Relaxed structures from a DFT study of Ti on Al's site at the antiphase boundary on (110) in AlAs (F-43m)

They can include metastable forms and reference structures, such as a clean host or a free molecule. Learned potentials proposed many of the starting structures, and made any amorphous part.

A guest at one site (Al107As108Ti, charge +1), relaxed in r2SCAN:
216
Lattice="0 11.3577 0 -12.0466 0 0 0 0 36.3408" pbc="T T T"
Al -10.04 3.055 0.89
Al -6.024 3.055 0.889
Al -2.007 3.055 0.89
As -8.033 4.472 0.885
As -4.015 4.472 0.885
As 0 4.473 0.887
Al -10.036 8.734 0.893
Al -6.024 8.732 0.889
Al -2.011 8.734 0.893
As -8.03 10.15 0.882
As -4.017 10.15 0.882
As 0 10.15 0.905
Al -8.024 0.212 2.87
Al -4.023 0.212 2.87
Al 0 0.228 2.887
As -10.034 1.628 2.92
As -6.024 1.633 2.915
As -2.013 1.628 2.92
Al -8.028 5.896 2.872
Al -4.019 5.896 2.872
Al 0 5.894 2.879
As -10.04 7.312 2.918
As -6.024 7.314 2.917
As -2.007 7.312 2.918
Al -10.029 3.092 4.891
Al -6.024 3.073 4.909
Al -2.018 3.092 4.891
As -8.024 4.487 4.874
As -4.024 4.487 4.874
As 0 4.477 4.878
Al -9.995 8.72 4.934
Al -6.023 8.745 4.921
Al -2.052 8.72 4.934
As 0 10.116 4.912
As -8.024 10.164 4.875
As -4.023 10.164 4.875
Ti 0 0.229 6.881
As -9.957 1.597 6.919
As -6.023 1.56 6.89
As -2.09 1.597 6.919
As -10.031 7.2 6.892
As -6.024 7.222 6.891
As -2.016 7.2 6.892
Al -7.985 0.053 6.988
Al -4.061 0.053 6.988
Al -8.019 5.749 6.984
Al -4.028 5.75 6.984
Al 0 5.754 6.979
Al -8.013 4.186 8.979
Al -4.034 4.186 8.979
Al 0 4.193 8.975
As -10.028 8.39 9.039
As -2.02 8.39 9.039
Al -8.018 9.848 8.982
Al -4.03 9.848 8.982
Al 0 9.821 8.963
As -10.037 2.731 9.096
As -6.024 2.704 9.067
As -2.01 2.731 9.096
As -6.024 8.378 9.063
Al -10.03 1.176 11.048
Al -6.023 1.177 11.038
Al -2.017 1.175 11.048
Al -10.039 6.867 11.032
Al -6.024 6.859 11.039
Al -2.008 6.867 11.032
As 0 11.14 11.042
As -8.034 5.459 11.077
As -4.013 5.459 11.077
As 0 5.463 11.074
As -8.029 11.128 11.076
As -4.018 11.128 11.076
As -10.04 2.625 13.034
As -6.024 2.625 13.029
As -2.007 2.625 13.034
As -10.039 8.305 13.027
As -6.024 8.301 13.034
As -2.008 8.305 13.026
Al -8.031 4.041 13.074
Al -4.016 4.041 13.074
Al 0 4.043 13.073
Al -8.029 9.717 13.077
Al -4.018 9.717 13.077
Al 0 9.717 13.057
Al -10.039 1.201 15.058
Al -6.024 1.204 15.056
Al -2.008 1.201 15.058
As -8.032 5.464 15.064
As -4.015 5.464 15.064
As 0 5.463 15.063
Al -10.04 6.881 15.054
Al -6.024 6.879 15.059
Al -2.007 6.881 15.054
As -8.031 11.143 15.064
As -4.016 11.143 15.064
As 0 11.142 15.05
As -10.04 2.621 17.064
As -6.024 2.623 17.064
As -2.007 2.621 17.064
Al -8.032 4.041 17.069
Al -4.015 4.041 17.069
Al 0 4.041 17.069
As -10.039 8.301 17.061
As -6.024 8.3 17.065
As -2.008 8.301 17.061
Al -8.031 9.72 17.069
Al -4.016 9.72 17.069
Al 0 9.72 17.061
Al -10.039 1.2 19.083
Al -6.024 1.201 19.083
Al -2.008 1.2 19.083
As -8.032 5.463 19.063
As -4.015 5.463 19.063
As 0 5.463 19.062
Al -10.039 6.88 19.081
Al -6.024 6.879 19.083
Al -2.008 6.88 19.081
As -8.031 11.141 19.063
As -4.016 11.141 19.063
As 0 11.14 19.057
As -10.039 2.622 21.096
As -6.024 2.622 21.096
As -2.008 2.622 21.096
Al -8.032 4.038 21.063
Al -4.015 4.038 21.063
Al 0 4.038 21.063
As -10.039 8.301 21.096
As -6.024 8.301 21.097
As -2.008 8.301 21.096
Al -8.031 9.716 21.063
Al -4.016 9.716 21.063
Al 0 9.717 21.061
Al -10.039 1.179 23.102
Al -6.024 1.179 23.102
Al -2.008 1.179 23.102
As -8.032 5.454 23.052
As -4.015 5.454 23.052
As 0 5.454 23.052
Al -10.039 6.858 23.102
Al -6.024 6.857 23.103
Al -2.008 6.858 23.102
As -8.031 11.133 23.052
As -4.016 11.133 23.052
As 0 11.133 23.051
As -10.039 2.714 25.063
As -6.024 2.715 25.063
As -2.008 2.714 25.063
As -10.039 8.394 25.063
As -6.024 8.393 25.063
As -2.008 8.394 25.063
Al -8.032 4.173 25.154
Al -4.015 4.173 25.154
Al 0 4.173 25.155
Al -8.031 9.852 25.154
Al -4.016 9.852 25.154
Al 0 9.852 25.154
Al -8.031 0.085 27.133
Al -4.016 0.085 27.133
Al 0 0.084 27.135
Al -8.032 5.764 27.133
Al -4.015 5.764 27.133
Al 0 5.764 27.134
As -10.039 1.543 27.226
As -6.024 1.543 27.226
As -2.008 1.543 27.227
As -10.039 7.222 27.226
As -6.024 7.222 27.226
As -2.008 7.222 27.226
Al -10.039 3.078 29.185
Al -6.024 3.079 29.185
Al -2.008 3.078 29.185
As -8.032 4.482 29.237
As -4.015 4.482 29.237
As 0 4.482 29.238
Al -10.039 8.758 29.186
Al -6.024 8.757 29.185
Al -2.008 8.758 29.186
As -8.031 10.161 29.237
As -4.016 10.161 29.237
As 0 10.161 29.241
Al -8.031 0.22 31.224
Al -4.016 0.22 31.224
Al 0 0.219 31.23
As -10.039 1.635 31.194
As -6.024 1.636 31.192
As -2.008 1.635 31.194
Al -8.032 5.899 31.224
Al -4.015 5.899 31.224
Al 0 5.899 31.225
As -10.039 7.315 31.194
As -6.024 7.314 31.192
As -2.008 7.315 31.194
Al -10.04 3.057 33.205
Al -6.024 3.058 33.204
Al -2.007 3.057 33.205
As -8.032 4.474 33.227
As -4.015 4.474 33.227
As 0 4.474 33.227
Al -10.039 8.736 33.207
Al -6.024 8.735 33.204
Al -2.008 8.736 33.207
As -8.031 10.152 33.226
As -4.016 10.152 33.226
As 0 10.153 33.237
Al -8.03 0.216 35.217
Al -4.017 0.216 35.217
Al 0 0.218 35.23
As -10.039 1.635 35.227
As -6.024 1.637 35.224
As -2.008 1.635 35.227
Al -8.032 5.895 35.219
Al -4.015 5.894 35.219
Al 0 5.895 35.22
As -10.04 7.315 35.228
As -6.024 7.312 35.225
As -2.007 7.315 35.228

A guest at one site (Al107As108Ti, charge +1), relaxed in r2SCAN:
216
Lattice="0 11.3577 0 -12.0466 0 0 0 0 36.3408" pbc="T T T"
Al -10.04 3.075 0.864
Al -6.018 3.054 0.887
Al -2.015 3.054 0.887
As -8.026 4.474 0.879
As -4.016 4.477 0.881
As -0.006 4.474 0.879
Al -10.04 8.738 0.89
Al -6.024 8.734 0.891
Al -2.009 8.734 0.891
As -8.032 10.157 0.882
As -4.016 10.151 0.884
As 0 10.157 0.882
Al -8.01 0.205 2.882
Al -4.016 0.206 2.879
Al -0.023 0.205 2.882
As -10.039 1.643 2.916
As -6.018 1.636 2.916
As -2.014 1.636 2.916
Al -12.044 5.911 2.854
Al -8.035 5.911 2.854
Al -4.016 5.894 2.874
As -10.04 7.322 2.922
As -6.023 7.314 2.922
As -2.01 7.315 2.922
Al -5.997 3.051 4.928
Al -2.035 3.051 4.928
As -8.024 4.476 4.869
As -4.016 4.49 4.878
As -0.008 4.476 4.869
Al -10.04 8.756 4.929
Al -6.023 8.752 4.926
Al -2.009 8.752 4.926
As -12.045 10.161 4.883
As -8.034 10.162 4.883
As -4.016 10.158 4.88
Ti -10.039 3.049 4.962
As -6.019 1.545 6.903
As -2.013 1.545 6.903
As -10.039 7.225 6.89
As -6.022 7.219 6.888
As -2.01 7.219 6.888
Al -8.007 0.069 6.987
Al -4.016 0.073 6.987
Al -0.025 0.069 6.987
As -10.039 1.535 6.978
Al -12.044 5.764 7.007
Al -8.035 5.764 7.007
Al -4.016 5.754 6.993
Al -8.021 4.174 8.988
Al -4.016 4.177 8.979
Al -0.012 4.174 8.988
Al -8.032 9.846 8.985
Al 0 9.846 8.985
Al -4.016 9.851 8.972
As -10.04 2.729 9.113
As -6.02 2.712 9.068
As -2.012 2.712 9.068
As -10.04 8.391 9.056
As -6.025 8.388 9.055
As -2.007 8.388 9.055
Al -6.02 1.179 11.037
Al -2.013 1.179 11.037
Al -10.039 6.861 11.035
Al -6.022 6.862 11.035
Al -2.01 6.862 11.035
Al -10.04 1.171 11.064
As -8.031 5.459 11.078
As -4.016 5.457 11.074
As -0.001 5.459 11.078
As -8.029 11.132 11.074
As -4.016 11.127 11.071
As -0.003 11.132 11.074
As -10.039 2.627 13.043
As -6.023 2.623 13.03
As -2.01 2.623 13.03
As -10.039 8.302 13.03
As -6.023 8.302 13.031
As -2.009 8.302 13.031
Al -8.029 4.04 13.076
Al -4.016 4.04 13.073
Al -0.003 4.04 13.076
Al -8.031 9.715 13.074
Al -4.016 9.718 13.074
Al -0.002 9.715 13.074
Al -10.04 1.199 15.063
Al -6.023 1.201 15.056
Al -2.009 1.201 15.056
As -8.031 5.463 15.065
As -4.016 5.462 15.064
As -0.001 5.463 15.065
Al -10.039 6.879 15.056
Al -6.023 6.88 15.056
Al -2.009 6.88 15.056
As -8.031 11.142 15.063
As -4.016 11.142 15.064
As -0.001 11.142 15.063
As -10.04 2.622 17.067
As -6.024 2.621 17.064
As -2.008 2.621 17.064
Al -8.031 4.041 17.069
Al -4.016 4.041 17.068
Al -0.001 4.041 17.069
As -10.04 8.3 17.063
As -6.024 8.3 17.063
As -2.009 8.3 17.063
Al -8.031 9.719 17.068
Al -4.016 9.72 17.068
Al -0.001 9.719 17.068
Al -10.04 1.2 19.084
Al -6.024 1.2 19.082
Al -2.008 1.2 19.082
As -8.032 5.463 19.063
As -4.016 5.463 19.062
As -0.001 5.463 19.063
Al -10.04 6.88 19.081
Al -6.024 6.879 19.081
Al -2.009 6.879 19.081
As -8.032 11.141 19.062
As -4.016 11.141 19.062
As -0.001 11.141 19.062
As -10.04 2.623 21.097
As -6.024 2.623 21.096
As -2.008 2.623 21.096
Al -8.032 4.038 21.062
Al -4.016 4.038 21.062
Al -0.001 4.038 21.062
As -10.04 8.302 21.096
As -6.024 8.302 21.096
As -2.009 8.302 21.096
Al -8.032 9.717 21.062
Al -4.016 9.717 21.062
Al -0.001 9.717 21.062
Al -10.04 1.18 23.101
Al -6.024 1.18 23.1
Al -2.008 1.18 23.1
As -8.032 5.455 23.051
As -4.016 5.455 23.051
As -0.001 5.455 23.051
Al -10.04 6.859 23.1
Al -6.024 6.859 23.1
Al -2.009 6.859 23.1
As -8.032 11.134 23.051
As -4.016 11.134 23.051
As -0.001 11.134 23.051
As -10.04 2.716 25.062
As -6.024 2.716 25.061
As -2.008 2.716 25.061
As -10.04 8.395 25.061
As -6.024 8.395 25.061
As -2.008 8.395 25.061
Al -8.032 4.175 25.152
Al -4.016 4.175 25.152
Al -0.001 4.175 25.152
Al -8.032 9.853 25.152
Al -4.016 9.853 25.152
Al -0.001 9.853 25.152
Al -8.032 0.087 27.13
Al -4.016 0.087 27.13
Al -0.001 0.087 27.13
Al -8.032 5.766 27.13
Al -4.016 5.766 27.13
Al -0.001 5.766 27.13
As -10.04 1.545 27.224
As -6.024 1.545 27.224
As -2.008 1.545 27.224
As -10.04 7.224 27.224
As -6.024 7.224 27.224
As -2.008 7.224 27.224
Al -10.04 3.081 29.181
Al -6.024 3.081 29.181
Al -2.009 3.081 29.181
As -8.032 4.484 29.235
As -4.016 4.485 29.234
As -0.001 4.484 29.235
Al -10.04 8.76 29.182
Al -6.024 8.76 29.181
Al -2.008 8.76 29.181
As -8.032 10.163 29.235
As -4.016 10.163 29.235
As -0.001 10.163 29.235
Al -8.031 0.223 31.221
Al -4.016 0.222 31.22
Al -0.001 0.223 31.221
As -10.04 1.638 31.19
As -6.024 1.638 31.19
As -2.009 1.638 31.19
Al -8.032 5.902 31.22
Al -4.016 5.902 31.22
Al -0.001 5.902 31.22
As -10.04 7.317 31.191
As -6.024 7.317 31.19
As -2.008 7.317 31.19
Al -10.04 3.062 33.198
Al -6.023 3.06 33.201
Al -2.01 3.06 33.201
As -8.031 4.476 33.223
As -4.016 4.478 33.223
As -0.001 4.476 33.223
Al -10.04 8.738 33.202
Al -6.024 8.739 33.201
Al -2.008 8.739 33.201
As -8.032 10.155 33.224
As -4.016 10.155 33.223
As 0 10.155 33.224
Al -8.028 0.219 35.214
Al -4.016 0.214 35.216
Al -0.004 0.219 35.214
As -10.04 1.635 35.219
As -6.022 1.637 35.222
As -2.011 1.637 35.222
Al -8.031 5.9 35.212
Al -4.016 5.898 35.215
Al -0.002 5.9 35.212
As -10.04 7.318 35.225
As -6.024 7.319 35.223
As -2.008 7.319 35.223

A guest at one site (Al107As108Ti, charge +1), relaxed in r2SCAN:
216
Lattice="0 11.3577 0 -12.0466 0 0 0 0 36.3408" pbc="T T T"
Al -6.023 3.048 0.89
Al -10.039 3.069 0.87
Al -2.007 3.069 0.87
As -8.027 4.473 0.886
As -4.02 4.473 0.887
As 0 4.478 0.888
Al -10.012 8.715 0.904
Al -6.023 8.724 0.896
Al -2.034 8.716 0.904
As 0.001 10.148 0.897
As -8.026 10.154 0.881
As -4.021 10.154 0.881
Al -8.004 0.192 2.887
Al -4.043 0.193 2.887
Ti 0 0.233 2.912
As -6.024 1.642 2.924
As -10.014 1.651 2.928
As -2.033 1.651 2.928
Al -8.025 5.89 2.885
Al -4.022 5.89 2.885
Al 0 5.892 2.888
As -10.036 7.304 2.923
As -6.023 7.314 2.924
As -2.01 7.305 2.924
Al -6.023 3.07 4.942
As -8.024 4.486 4.884
As -4.023 4.486 4.883
As 0 4.486 4.884
Al -10.001 8.727 4.933
Al -6.023 8.745 4.936
Al -2.045 8.728 4.932
As 0.001 10.127 4.891
As -8.025 10.163 4.891
As -4.022 10.163 4.89
Al -10.034 3.096 4.963
Al -2.012 3.096 4.963
As -10.032 1.544 6.901
As -6.023 1.546 6.901
As -2.015 1.544 6.902
As -10.038 7.216 6.902
As -6.023 7.222 6.9
As -2.009 7.217 6.901
Al -8.024 0.082 7
Al -4.023 0.082 7
Al 0 0.105 7.001
Al -8.026 5.76 6.995
Al -4.02 5.76 6.995
Al -0.001 5.76 6.995
Al -8.031 4.176 8.98
Al -4.015 4.176 8.979
Al 0 4.176 8.978
Al 0 9.838 8.973
Al -8.027 9.854 8.979
Al -4.02 9.854 8.98
As -10.039 2.717 9.065
As -6.023 2.718 9.064
As -2.007 2.716 9.066
As -10.035 8.394 9.059
As -6.023 8.391 9.064
As -2.012 8.394 9.059
Al -10.037 1.179 11.033
Al -6.023 1.182 11.033
Al -2.01 1.179 11.033
Al -10.04 6.86 11.034
Al -6.023 6.859 11.034
Al -2.007 6.859 11.034
As -8.032 5.456 11.074
As -4.015 5.456 11.074
As 0 5.455 11.073
As -8.03 11.134 11.074
As -4.017 11.133 11.074
As 0 11.134 11.06
As -10.039 2.623 13.028
As -6.023 2.624 13.029
As -2.007 2.623 13.028
As -10.039 8.304 13.028
As -6.023 8.302 13.03
As -2.008 8.304 13.028
Al -8.032 4.039 13.071
Al -4.015 4.039 13.07
Al 0 4.039 13.071
Al -8.03 9.718 13.071
Al -4.017 9.718 13.072
Al 0 9.718 13.064
Al -10.039 1.201 15.052
Al -6.023 1.202 15.053
Al -2.008 1.201 15.052
As -8.032 5.463 15.062
As -4.015 5.463 15.062
As 0 5.463 15.062
Al -10.039 6.88 15.052
Al -6.023 6.879 15.053
Al -2.007 6.88 15.052
As -8.031 11.142 15.062
As -4.016 11.142 15.063
As 0 11.142 15.057
As -10.039 2.621 17.061
As -6.023 2.622 17.062
As -2.008 2.621 17.061
Al -8.031 4.041 17.065
Al -4.015 4.041 17.065
Al 0 4.041 17.065
As -10.039 8.301 17.061
As -6.023 8.3 17.062
As -2.008 8.301 17.061
Al -8.031 9.719 17.065
Al -4.016 9.72 17.065
Al 0 9.72 17.062
Al -10.039 1.2 19.078
Al -6.023 1.201 19.078
Al -2.008 1.2 19.078
As -8.031 5.463 19.061
As -4.015 5.463 19.061
As 0 5.463 19.061
Al -10.039 6.88 19.078
Al -6.023 6.879 19.078
Al -2.008 6.88 19.078
As -8.031 11.141 19.061
As -4.016 11.142 19.061
As 0 11.141 19.059
As -10.039 2.622 21.094
As -6.023 2.623 21.094
As -2.008 2.622 21.094
Al -8.031 4.038 21.059
Al -4.015 4.038 21.059
Al 0 4.038 21.059
As -10.039 8.302 21.094
As -6.023 8.301 21.094
As -2.008 8.302 21.094
Al -8.031 9.717 21.059
Al -4.016 9.717 21.059
Al 0 9.717 21.058
As -8.031 5.455 23.049
As -4.015 5.455 23.05
As 0 5.455 23.05
As -8.031 11.134 23.049
As -4.016 11.134 23.049
Al -10.039 1.18 23.097
Al -6.023 1.18 23.097
Al -2.008 1.18 23.097
Al -10.039 6.859 23.097
Al -6.023 6.858 23.097
Al -2.008 6.859 23.097
As 0 11.133 23.05
As -10.039 2.716 25.06
As -6.023 2.716 25.06
As -2.008 2.716 25.06
Al -8.031 4.174 25.15
Al -4.015 4.174 25.15
Al 0 4.174 25.15
As -10.039 8.395 25.06
As -6.023 8.395 25.06
As -2.008 8.395 25.06
Al -8.031 9.853 25.15
Al -4.016 9.853 25.15
Al 0 9.853 25.151
Al -8.031 0.086 27.128
Al -4.016 0.086 27.128
Al 0 0.086 27.131
Al -8.031 5.765 27.128
Al -4.015 5.765 27.129
Al 0 5.765 27.129
As -10.039 1.544 27.223
As -6.023 1.545 27.223
As -2.008 1.544 27.223
As -10.039 7.224 27.224
As -6.023 7.223 27.223
As -2.008 7.224 27.224
Al -10.039 3.08 29.179
Al -6.023 3.081 29.179
Al -2.008 3.08 29.179
As -8.032 4.484 29.234
As -4.015 4.484 29.234
As 0 4.484 29.235
Al -10.038 8.759 29.181
Al -6.023 8.759 29.179
Al -2.008 8.759 29.181
As -8.031 10.163 29.234
As -4.016 10.163 29.234
As 0 10.162 29.239
Al -8.03 0.222 31.219
Al -4.017 0.221 31.219
Al 0 0.224 31.223
As -10.038 1.637 31.19
As -6.023 1.639 31.19
As -2.008 1.637 31.19
Al -8.031 5.901 31.219
Al -4.015 5.901 31.219
Al 0 5.901 31.22
As -10.039 7.317 31.192
As -6.023 7.316 31.189
As -2.007 7.317 31.192
Al -10.038 3.061 33.197
Al -6.023 3.059 33.2
Al -2.008 3.061 33.196
As -8.031 4.477 33.224
As -4.015 4.477 33.224
As 0 4.477 33.226
Al -10.036 8.738 33.202
Al -6.023 8.733 33.201
Al -2.011 8.737 33.202
As -8.029 10.153 33.222
As -4.017 10.153 33.222
As 0 10.152 33.231
Al -8.026 0.214 35.213
Al -4.021 0.213 35.213
Al 0 0.236 35.207
As -10.033 1.636 35.22
As -6.023 1.637 35.221
As -2.014 1.636 35.22
Al -8.03 5.894 35.218
Al -4.017 5.894 35.219
Al 0 5.896 35.219
As -10.04 7.317 35.225
As -6.023 7.314 35.225
As -2.007 7.318 35.226

A guest at one site (Al107As108Ti, charge +1), relaxed in r2SCAN:
216
Lattice="0 11.3577 0 -12.0466 0 0 0 0 36.3408" pbc="T T T"
Ti -10.039 3.047 0.905
Al -5.997 3.027 0.905
Al -2.034 3.027 0.905
As -8.021 4.479 0.889
As -4.016 4.48 0.89
As -0.011 4.48 0.889
Al -10.04 8.732 0.905
Al -6.02 8.727 0.905
Al -2.012 8.728 0.905
As -8.031 10.147 0.89
As -4.016 10.15 0.89
As -0.001 10.148 0.89
Al -8.003 0.199 2.892
Al -4.016 0.207 2.895
Al -0.027 0.2 2.891
As -10.038 1.63 2.946
As -6.018 1.637 2.934
As -2.014 1.637 2.934
Al -8.034 5.911 2.924
Al -4.016 5.89 2.902
Al 0.001 5.911 2.925
As -10.04 7.321 2.928
As -6.021 7.314 2.927
As -2.012 7.315 2.927
Al -6.018 3.074 4.95
Al -2.015 3.074 4.95
As -8.026 4.48 4.894
As -4.016 4.484 4.891
As -0.007 4.48 4.894
Al -10.039 8.758 4.945
Al -6.022 8.754 4.943
Al -2.009 8.755 4.943
As -8.032 10.163 4.891
As -4.016 10.159 4.886
As 0 10.164 4.891
Al -10.039 3.095 4.975
As -10.039 1.538 6.908
As -6.021 1.544 6.903
As -2.01 1.544 6.903
As -10.039 7.225 6.9
As -6.024 7.226 6.902
As -2.008 7.226 6.901
Al -8.026 0.086 7
Al -4.016 0.081 6.997
Al -0.006 0.085 7
Al -8.031 5.768 7.002
Al -4.016 5.767 6.999
Al -0.002 5.768 7.003
Al -8.03 4.175 8.98
Al -4.016 4.177 8.979
Al -0.002 4.175 8.98
Al -8.031 9.853 8.979
Al -4.016 9.854 8.979
Al 0 9.852 8.979
As -10.039 2.719 9.066
As -6.023 2.717 9.065
As -2.01 2.717 9.065
As -10.039 8.395 9.064
As -6.024 8.395 9.065
As -2.008 8.395 9.066
Al -10.039 1.18 11.033
Al -6.023 1.181 11.033
Al -2.009 1.181 11.033
Al -10.039 6.859 11.032
Al -6.024 6.859 11.033
Al -2.008 6.859 11.033
As -8.032 5.456 11.075
As -4.016 5.456 11.076
As 0 5.456 11.075
As -8.031 11.135 11.074
As -4.016 11.134 11.074
As -0.001 11.135 11.074
As -10.039 2.624 13.029
As -6.024 2.624 13.03
As -2.008 2.624 13.03
As -10.039 8.303 13.029
As -6.024 8.303 13.029
As -2.008 8.303 13.029
Al -8.031 4.039 13.07
Al -4.016 4.039 13.07
Al -0.001 4.039 13.07
Al -8.032 9.718 13.07
Al -4.016 9.718 13.07
Al -0.001 9.718 13.07
Al -10.039 1.201 15.051
Al -6.024 1.201 15.051
Al -2.008 1.201 15.051
As -8.032 5.463 15.062
As -4.016 5.464 15.063
As 0 5.463 15.062
Al -10.039 6.88 15.051
Al -6.024 6.88 15.051
Al -2.008 6.88 15.051
As -8.032 11.142 15.062
As -4.016 11.142 15.062
As 0 11.142 15.062
As -10.039 2.622 17.061
As -6.024 2.622 17.061
As -2.008 2.622 17.061
Al -8.032 4.041 17.063
Al -4.016 4.041 17.063
Al 0 4.041 17.063
As -10.039 8.301 17.061
As -6.024 8.301 17.061
As -2.008 8.301 17.061
Al -8.032 9.72 17.063
Al -4.016 9.72 17.063
Al 0 9.72 17.063
Al -10.039 1.201 19.076
Al -6.024 1.201 19.076
Al -2.008 1.201 19.076
As -8.032 5.463 19.06
As -4.016 5.463 19.06
As 0 5.463 19.06
Al -10.039 6.88 19.076
Al -6.024 6.88 19.076
Al -2.008 6.88 19.076
As -8.032 11.142 19.06
As -4.016 11.142 19.06
As 0 11.142 19.06
As -10.039 2.624 21.094
As -6.024 2.624 21.093
As -2.008 2.624 21.093
Al -8.032 4.039 21.056
Al -4.016 4.039 21.056
Al 0 4.039 21.056
As -10.039 8.302 21.093
As -6.024 8.302 21.093
As -2.008 8.302 21.093
Al -8.032 9.718 21.056
Al -4.016 9.717 21.056
Al 0 9.718 21.056
As -8.032 5.456 23.048
As -4.016 5.456 23.048
As 0 5.456 23.048
As -8.032 11.135 23.048
As -4.016 11.134 23.048
As 0 11.135 23.048
Al -10.039 1.18 23.094
Al -6.024 1.18 23.094
Al -2.008 1.18 23.094
Al -10.039 6.86 23.094
Al -6.024 6.859 23.094
Al -2.008 6.859 23.094
As -10.039 2.717 25.059
As -6.024 2.717 25.057
As -2.008 2.717 25.057
Al -8.031 4.175 25.146
Al -4.016 4.175 25.146
Al -0.001 4.175 25.146
As -10.039 8.396 25.058
As -6.024 8.396 25.058
As -2.008 8.396 25.058
Al -8.031 9.854 25.147
Al -4.016 9.854 25.147
Al -0.001 9.854 25.147
Al -8.031 0.087 27.125
Al -4.016 0.087 27.125
Al -0.001 0.087 27.125
Al -8.031 5.766 27.124
Al -4.016 5.766 27.125
Al -0.001 5.766 27.124
As -10.039 1.544 27.221
As -6.023 1.546 27.221
As -2.009 1.546 27.221
As -10.039 7.224 27.221
As -6.024 7.224 27.221
As -2.008 7.224 27.221
Al -10.039 3.083 29.173
Al -6.022 3.081 29.175
Al -2.01 3.08 29.175
As -8.031 4.484 29.232
As -4.016 4.486 29.233
As -0.001 4.483 29.232
Al -10.039 8.759 29.176
Al -6.024 8.759 29.176
Al -2.008 8.759 29.176
As -8.032 10.163 29.232
As -4.016 10.162 29.231
As 0 10.163 29.232
Al -8.027 0.221 31.216
Al -4.016 0.216 31.218
Al -0.005 0.221 31.216
As -10.039 1.633 31.185
As -6.021 1.636 31.186
As -2.01 1.636 31.186
Al -8.03 5.903 31.212
Al -4.016 5.901 31.217
Al -0.001 5.903 31.212
As -10.039 7.318 31.19
As -6.024 7.318 31.189
As -2.008 7.318 31.189
Al -10.04 3.078 33.171
Al -6.018 3.053 33.196
Al -2.015 3.053 33.196
As -8.025 4.474 33.219
As -4.016 4.476 33.221
As -0.007 4.474 33.218
Al -10.039 8.736 33.201
Al -6.022 8.732 33.203
Al -2.009 8.733 33.203
As -8.032 10.155 33.222
As -4.016 10.151 33.225
As 0.001 10.155 33.222
Al -8.002 0.196 35.226
Al -4.016 0.203 35.224
Al -0.029 0.197 35.226
As -10.038 1.632 35.211
As -6.018 1.638 35.221
As -2.014 1.637 35.221
Al -8.033 5.909 35.196
Al -4.016 5.887 35.218
Al 0.001 5.909 35.195
As -10.039 7.322 35.228
As -6.021 7.315 35.229
As -2.012 7.315 35.229
